Relaxed structures: Pnma MoGe2(001) on P63/mmc Ru(0001)

2 cells of MoGe2(001) on 7 of Ru(0001), with [1-10] along [5-4-10]; the film is strained by +3.5% and −2.4% in the plane and −0.1% along its normal. The learned potential PET-MAD placed the film on the substrate, for up to three pairs of terminations. DFT then relaxed up to 6 Å on each side of the interface, with the rest of the substrate held and the rest of the film rigid, and the same atoms of each slab alone.

The interface (24 Ge, 12 Mo and 42 Ru atoms), relaxed in r2SCAN+rVV10:
78
Lattice="-1.3496 7.0126 0 -5.3983 -4.6751 0 0 0 38.4" pbc="T T F"
Ru -5.397 -3.118 6.966
Ru -4.048 -0.78 6.966
Ru -1.349 -0.78 6.966
Ru -5.397 1.557 6.966
Ru -2.698 1.557 6.966
Ru -4.048 3.895 6.966
Ru -1.349 3.895 6.966
Ru -5.398 -1.558 9.018
Ru -2.699 -1.558 9.018
Ru -4.049 0.779 9.018
Ru -1.349 0.78 9.018
Ru -5.398 3.117 9.018
Ru -2.699 3.117 9.018
Ru -1.349 5.455 9.018
Ru -5.399 -3.118 11.17
Ru -4.049 -0.78 11.17
Ru -1.35 -0.78 11.17
Ru -5.399 1.557 11.17
Ru -2.7 1.557 11.17
Ru -4.049 3.895 11.17
Ru -1.35 3.895 11.17
Ru -5.404 -1.559 13.319
Ru -2.7 -1.555 13.313
Ru -4.049 0.785 13.321
Ru -1.358 0.772 13.321
Ru -5.407 3.101 13.3
Ru -2.695 3.111 13.305
Ru -1.344 5.458 13.311
Ru -5.378 -3.145 15.41
Ru -4.036 -0.756 15.436
Ru -2.702 1.575 15.443
Ru -4.066 3.872 15.368
Ru -1.372 3.927 15.436
Ru -1.341 -0.795 15.451
Ru -5.405 1.549 15.462
Ru -5.418 -1.567 17.413
Ru -2.742 -1.61 17.488
Ru -1.311 0.78 17.491
Ru -2.725 3.222 17.5
Ru -4.029 0.851 17.625
Ru -5.37 3.101 17.559
Ru -1.363 5.438 17.613
Ge -2.28 1.939 19.523
Ge -4.933 -0.442 19.557
Mo -5.102 -3.017 19.666
Mo -2.278 -0.599 19.694
Mo -4.43 1.694 20.912
Mo -1.739 4.063 20.914
Ge -4.36 4.355 21.238
Ge -1.619 6.688 21.309
Ge -5.555 -2.431 22.12
Ge -2.856 -0.112 22.131
Ge -5.322 0.022 22.736
Ge -2.628 2.353 22.729
Ge -2.465 4.902 23.548
Ge -5.163 2.573 23.551
Mo -3.74 -1.806 23.898
Mo -1.04 0.535 23.902
Mo -5.766 0.539 25.213
Mo -3.067 2.877 25.213
Ge -5.838 -2.114 25.559
Ge -3.139 0.224 25.559
Ge -3.283 -2.327 26.379
Ge -0.584 0.01 26.379
Ge -4.871 2.233 26.999
Ge -2.172 4.57 26.999
Ge -5.021 -0.32 27.854
Ge -2.322 2.018 27.854
Mo -5.092 -2.968 28.2
Mo -2.393 -0.63 28.2
Mo -4.394 1.684 29.447
Mo -1.695 4.022 29.447
Ge -4.288 4.286 29.702
Ge -1.588 6.623 29.702
Ge -5.573 -2.398 30.767
Ge -2.874 -0.06 30.767
Ge -5.412 0.137 31.438
Ge -2.713 2.475 31.438

The strained slab of Pnma MoGe2(001) alone (24 Ge and 12 Mo atoms), relaxed in r2SCAN+rVV10:
36
Lattice="-1.3496 7.0126 0 -5.3983 -4.6751 0 0 0 25.6" pbc="T T F"
Ge -4.968 -0.394 6.838
Ge -2.268 1.942 6.836
Mo -5.176 -2.879 7.118
Mo -2.478 -0.543 7.118
Mo -4.402 1.681 8.309
Mo -1.705 4.017 8.309
Ge -4.338 4.333 8.536
Ge -1.638 6.668 8.527
Ge -5.532 -2.473 9.512
Ge -2.832 -0.134 9.512
Ge -5.316 0.007 10.121
Ge -2.616 2.343 10.122
Ge -5.165 2.561 10.894
Ge -2.466 4.898 10.894
Mo -3.745 -1.809 11.291
Mo -1.045 0.528 11.291
Mo -5.773 0.538 12.593
Mo -3.074 2.875 12.593
Ge -5.845 -2.115 12.939
Ge -3.146 0.222 12.939
Ge -3.291 -2.329 13.759
Ge -0.591 0.009 13.759
Ge -4.879 2.231 14.379
Ge -2.18 4.569 14.379
Ge -5.028 -0.322 15.235
Ge -2.329 2.016 15.235
Mo -5.099 -2.969 15.58
Mo -2.4 -0.632 15.58
Mo -4.402 1.682 16.827
Mo -1.703 4.02 16.827
Ge -4.295 4.284 17.083
Ge -1.596 6.622 17.083
Ge -5.58 -2.4 18.147
Ge -2.881 -0.062 18.147
Ge -5.42 0.136 18.818
Ge -2.721 2.473 18.818

The interface (24 Ge, 12 Mo and 42 Ru atoms), relaxed in r2SCAN+rVV10:
78
Lattice="-1.3496 7.0126 0 -5.3983 -4.6751 0 0 0 38.4" pbc="T T F"
Ru -5.397 -3.118 7.115
Ru -4.048 -0.78 7.115
Ru -1.349 -0.78 7.115
Ru -5.397 1.557 7.115
Ru -2.698 1.557 7.115
Ru -4.048 3.895 7.115
Ru -1.349 3.895 7.115
Ru -5.398 -1.558 9.167
Ru -2.699 -1.558 9.167
Ru -4.049 0.779 9.167
Ru -1.349 0.78 9.167
Ru -5.398 3.117 9.167
Ru -2.699 3.117 9.167
Ru -1.349 5.455 9.167
Ru -5.399 -3.118 11.318
Ru -4.049 -0.78 11.318
Ru -1.35 -0.78 11.318
Ru -5.399 1.557 11.318
Ru -2.7 1.557 11.318
Ru -4.049 3.895 11.318
Ru -1.35 3.895 11.318
Ru -5.414 -1.553 13.452
Ru -2.716 -1.557 13.464
Ru -4.064 0.776 13.471
Ru -1.37 0.771 13.456
Ru -5.418 3.113 13.463
Ru -2.707 3.111 13.478
Ru -1.365 5.45 13.454
Ru -5.442 -3.092 15.532
Ru -4.087 -0.788 15.592
Ru -1.354 -0.782 15.57
Ru -2.723 1.545 15.594
Ru -5.426 1.559 15.59
Ru -4.065 3.878 15.577
Ru -1.355 3.91 15.591
Ru -2.673 -1.569 17.601
Ru -1.359 0.767 17.635
Ru -5.476 3.125 17.588
Ru -5.476 -1.592 17.684
Ru -4.109 0.802 17.715
Ru -2.707 3.119 17.723
Ru -1.409 5.47 17.672
Ge -3.937 -0.961 19.536
Ge -4.332 2.531 19.595
Ge -2.736 4.705 19.833
Ge -2.017 1.226 19.942
Ge -5.894 -1.397 21.067
Ge -6.508 2.118 21.127
Mo -3.653 -2.774 21.369
Mo -4.303 0.73 21.373
Mo -1.344 1.312 22.525
Mo -2.025 4.81 22.493
Ge -2.906 -0.816 23.004
Ge -3.577 2.695 23.011
Ge -4.4 -2.92 23.784
Ge -5.075 0.586 23.78
Ge -0.996 3.194 24.368
Ge -1.671 6.693 24.365
Ge -2.448 1.09 25.205
Ge -3.123 4.597 25.205
Mo -4.033 -1.03 25.551
Mo -4.708 2.477 25.551
Mo -0.983 -0.445 26.823
Mo -1.658 3.061 26.823
Ge -4.78 -2.994 27.284
Ge -5.455 0.512 27.284
Ge -3.273 -0.884 28.049
Ge -3.948 2.622 28.049
Ge -1.873 1.203 28.689
Ge -2.548 4.709 28.689
Mo -3.626 -2.771 29.867
Mo -4.301 0.735 29.867
Ge -5.81 -1.373 30.089
Ge -6.485 2.133 30.089
Mo -1.489 1.277 31.138
Mo -2.164 4.783 31.138
Ge -2.848 -0.804 31.364
Ge -3.522 2.703 31.364

The strained slab of Pnma MoGe2(001) alone (24 Ge and 12 Mo atoms), relaxed in r2SCAN+rVV10:
36
Lattice="-1.3496 7.0126 0 -5.3983 -4.6751 0 0 0 25.6" pbc="T T F"
Ge -3.984 -0.968 6.677
Ge -4.659 2.539 6.676
Ge -2.603 1.115 7.458
Ge -3.278 4.622 7.458
Ge -0.645 3.309 8.583
Ge -1.32 6.816 8.583
Mo -3.97 -2.785 8.868
Mo -4.645 0.721 8.868
Mo -1.651 1.298 9.966
Mo -2.326 4.805 9.966
Ge -3.218 -0.821 10.453
Ge -3.892 2.685 10.453
Ge -4.703 -2.926 11.266
Ge -5.378 0.581 11.266
Ge -0.634 -0.325 11.828
Ge -1.308 3.182 11.828
Ge -2.754 1.083 12.681
Ge -3.429 4.59 12.681
Mo -4.339 -1.037 13.026
Mo -5.014 2.47 13.026
Mo -1.289 -0.452 14.298
Mo -1.964 3.054 14.298
Ge -5.086 -3.001 14.76
Ge -5.76 0.505 14.76
Ge -3.579 -0.891 15.524
Ge -4.254 2.615 15.524
Ge -2.179 1.196 16.165
Ge -2.854 4.702 16.165
Mo -3.932 -2.778 17.343
Mo -4.607 0.728 17.343
Ge -0.718 3.295 17.564
Ge -1.393 6.801 17.564
Mo -1.795 1.27 18.613
Mo -2.47 4.776 18.613
Ge -3.153 -0.811 18.84
Ge -3.828 2.696 18.84
